Relaxed structures from a DFT study of a free-standing (0001) film of 10 cation layers cut from wurtzite (P63mc) GaN; 2×2 cell, with 3 × (OH⁻ added on the positive face and H⁺ added on the negative face) per 35 Å² cell

They can include metastable forms, forms that only their symmetry keeps from distorting, and reference structures, such as a clean host or a free molecule. Many lattices were held, and may come from another functional. Learned potentials proposed many of the starting structures, and made any amorphous part.

A film (40 Ga, 6 H, 40 N and 3 O atoms), relaxed in r2SCAN+rVV10:
89
Lattice="6.3693 0 0 3.1847 5.516 0 0 0 41.3" pbc="T T F"
H 3.177 1.849 7.014
H 4.754 4.581 7.014
H 7.969 4.581 7.014
N 3.177 1.829 8.034
N 6.362 1.832 7.971
N 4.772 4.592 8.034
N 7.952 4.592 8.034
Ga 1.518 0.951 8.617
Ga 4.836 0.951 8.617
Ga 6.362 3.594 8.617
Ga 3.177 3.671 8.661
N 1.59 0.909 10.575
N 4.763 0.909 10.575
N 3.177 3.671 10.58
N 6.361 3.678 10.575
Ga 3.176 1.822 11.231
Ga 6.361 1.833 11.214
Ga 4.777 4.596 11.231
Ga 7.945 4.595 11.231
N 3.176 1.833 13.174
N 6.361 1.832 13.166
N 4.768 4.59 13.174
N 7.954 4.59 13.174
Ga 1.582 0.914 13.818
Ga 4.77 0.914 13.818
Ga 3.176 3.671 13.821
Ga 6.361 3.669 13.818
N 1.583 0.913 15.764
N 4.768 0.913 15.764
N 3.176 3.671 15.765
N 6.36 3.67 15.764
Ga 3.176 1.832 16.411
Ga 6.36 1.832 16.411
Ga 4.768 4.59 16.411
Ga 7.952 4.59 16.41
N 3.175 1.831 18.357
N 6.36 1.832 18.356
N 4.767 4.59 18.357
N 7.952 4.59 18.356
Ga 1.583 0.913 19.004
Ga 4.768 0.913 19.004
Ga 3.175 3.67 19.003
Ga 6.36 3.67 19.004
N 1.58 0.911 20.95
N 3.172 3.668 20.949
N 4.766 0.911 20.95
N 6.358 3.668 20.95
Ga 3.173 1.83 21.596
Ga 6.358 1.83 21.6
Ga 4.765 4.588 21.594
Ga 7.95 4.589 21.597
N 3.172 1.828 23.542
N 6.357 1.83 23.548
N 4.762 4.586 23.538
N 7.948 4.588 23.543
Ga 1.582 0.905 24.188
Ga 4.763 0.91 24.194
Ga 3.171 3.666 24.185
Ga 6.353 3.672 24.189
N 1.582 0.898 26.133
N 4.762 0.91 26.143
N 3.165 3.662 26.128
N 6.347 3.677 26.134
Ga 3.163 1.831 26.785
Ga 6.368 1.835 26.762
Ga 4.745 4.578 26.797
Ga 7.949 4.58 26.78
N 3.161 1.827 28.735
N 6.388 1.846 28.692
N 7.948 4.58 28.726
N 4.72 4.565 28.754
Ga 4.796 0.926 29.294
Ga 1.573 0.893 29.385
Ga 6.342 3.675 29.366
Ga 3.131 3.643 29.451
N 4.866 0.964 31.187
N 1.58 0.865 31.334
N 6.324 3.702 31.299
N 3.067 3.605 31.491
Ga 6.405 1.873 31.938
Ga 3.228 1.665 31.956
Ga 4.707 4.546 32.009
Ga 7.832 4.71 31.955
O 3.778 0.349 33.36
O 6.436 2.193 33.74
H 6.199 5.442 33.838
O 4.712 4.592 33.853
H 5.056 3.743 34.18
H 6.5 1.401 34.286

A film (40 Ga, 6 H, 40 N and 3 O atoms), relaxed in r2SCAN+rVV10:
89
Lattice="6.3693 0 0 3.1847 5.516 0 0 0 41.3" pbc="T T F"
H 3.187 1.862 6.981
H 4.765 4.596 6.981
H 7.978 4.596 6.981
N 6.372 1.846 7.939
N 3.187 1.843 8.001
N 4.782 4.605 8.001
N 7.962 4.605 8.001
Ga 1.528 0.965 8.584
Ga 4.846 0.965 8.585
Ga 6.372 3.607 8.585
Ga 3.188 3.684 8.627
N 1.601 0.923 10.543
N 4.773 0.923 10.543
N 3.187 3.685 10.546
N 6.372 3.692 10.543
Ga 3.187 1.836 11.198
Ga 6.372 1.846 11.182
Ga 4.788 4.609 11.198
Ga 7.956 4.609 11.198
N 3.187 1.846 13.142
N 6.372 1.846 13.134
N 4.779 4.603 13.142
N 7.965 4.603 13.141
Ga 1.593 0.927 13.786
Ga 4.781 0.927 13.786
Ga 3.187 3.684 13.789
Ga 6.372 3.682 13.786
N 1.594 0.927 15.732
N 4.779 0.927 15.732
N 3.187 3.685 15.734
N 6.371 3.684 15.732
Ga 3.187 1.845 16.38
Ga 6.372 1.846 16.38
Ga 4.779 4.604 16.38
Ga 7.964 4.604 16.38
N 3.186 1.847 18.327
N 6.371 1.847 18.327
N 4.779 4.605 18.327
N 7.963 4.605 18.326
Ga 1.594 0.928 18.974
Ga 4.779 0.928 18.974
Ga 3.186 3.685 18.973
Ga 6.371 3.685 18.974
N 1.593 0.93 20.92
N 4.778 0.929 20.92
N 3.184 3.687 20.919
N 6.371 3.687 20.92
Ga 3.186 1.848 21.566
Ga 6.37 1.849 21.569
Ga 4.777 4.606 21.563
Ga 7.962 4.607 21.567
N 3.187 1.85 23.512
N 6.371 1.852 23.516
N 4.776 4.608 23.506
N 7.962 4.611 23.513
Ga 1.596 0.927 24.156
Ga 4.778 0.933 24.165
Ga 3.187 3.69 24.155
Ga 6.367 3.695 24.157
N 1.599 0.925 26.1
N 4.781 0.939 26.116
N 3.187 3.692 26.098
N 6.364 3.705 26.102
Ga 6.389 1.865 26.733
Ga 7.966 4.605 26.747
Ga 3.178 1.86 26.753
Ga 4.767 4.609 26.772
N 3.173 1.862 28.701
N 6.414 1.883 28.665
N 4.75 4.603 28.732
N 7.969 4.607 28.69
Ga 4.812 0.958 29.234
Ga 1.593 0.929 29.374
Ga 3.159 3.68 29.417
Ga 6.368 3.709 29.353
N 4.875 0.996 31.114
N 1.6 0.911 31.345
N 6.355 3.742 31.297
N 3.103 3.648 31.441
Ga 3.262 1.715 31.911
Ga 6.399 1.903 31.922
Ga 7.877 4.753 31.901
Ga 4.733 4.587 32.026
O 3.812 0.375 33.361
O 6.104 1.83 33.731
H 4.585 0.821 33.798
O 4.602 4.274 33.818
H 5.706 2.677 34.012
H 5.118 4.916 34.319

A film (40 Ga, 6 H, 40 N and 3 O atoms), relaxed in r2SCAN+rVV10:
89
Lattice="6.3693 0 0 3.1847 5.516 0 0 0 41.3" pbc="T T F"
H 3.185 1.855 6.993
H 4.763 4.588 6.993
H 7.976 4.588 6.993
N 3.185 1.836 8.013
N 6.37 1.839 7.95
N 4.78 4.598 8.013
N 7.959 4.598 8.013
Ga 1.526 0.958 8.597
Ga 4.844 0.958 8.597
Ga 6.369 3.6 8.597
Ga 3.185 3.677 8.639
N 1.598 0.916 10.555
N 4.771 0.916 10.555
N 3.185 3.677 10.558
N 6.369 3.684 10.555
Ga 3.185 1.829 11.21
Ga 6.369 1.838 11.194
Ga 4.785 4.601 11.21
Ga 7.953 4.601 11.21
N 6.369 1.838 13.146
N 3.184 1.839 13.153
N 4.776 4.596 13.153
N 7.962 4.596 13.154
Ga 1.59 0.92 13.798
Ga 4.778 0.92 13.798
Ga 3.184 3.677 13.801
Ga 6.369 3.675 13.798
N 1.591 0.919 15.745
N 4.777 0.919 15.745
N 3.184 3.677 15.747
N 6.369 3.677 15.745
Ga 3.184 1.838 16.393
Ga 6.368 1.838 16.393
Ga 4.777 4.596 16.393
Ga 7.961 4.596 16.392
N 3.184 1.838 18.339
N 6.369 1.838 18.339
N 4.777 4.596 18.339
N 7.961 4.596 18.338
Ga 1.592 0.919 18.986
Ga 4.776 0.918 18.986
Ga 3.184 3.677 18.986
Ga 6.369 3.677 18.986
N 1.592 0.919 20.931
N 4.776 0.918 20.932
N 3.184 3.676 20.931
N 6.37 3.678 20.931
Ga 3.184 1.838 21.578
Ga 6.368 1.839 21.576
Ga 4.776 4.596 21.576
Ga 7.962 4.596 21.581
N 3.183 1.837 23.523
N 6.368 1.84 23.52
N 4.776 4.595 23.52
N 7.963 4.595 23.529
Ga 1.588 0.918 24.164
Ga 4.778 0.921 24.171
Ga 3.189 3.674 24.172
Ga 6.366 3.676 24.17
N 1.581 0.917 26.106
N 4.779 0.924 26.117
N 3.195 3.669 26.121
N 6.364 3.679 26.116
Ga 7.964 4.594 26.738
Ga 3.169 1.821 26.759
Ga 6.374 1.843 26.778
Ga 4.78 4.608 26.777
N 3.151 1.8 28.705
N 6.371 1.857 28.725
N 4.78 4.618 28.736
N 7.98 4.59 28.671
Ga 4.769 0.913 29.307
Ga 3.197 3.643 29.261
Ga 6.386 3.708 29.357
Ga 1.56 0.925 29.486
O 3.189 3.555 31.142
N 4.789 0.858 31.215
N 6.497 3.762 31.29
N 1.505 0.955 31.469
Ga 8.136 4.581 31.835
Ga 6.2 1.959 31.906
Ga 3.333 1.716 32.177
Ga 5.034 4.614 32.307
O 4.74 2.832 33.087
N 2.865 0.309 33.622
O 8.806 4.762 33.559
H 2.915 3.992 33.896
H 6.848 5.46 34.144
H 2.207 0.673 34.307
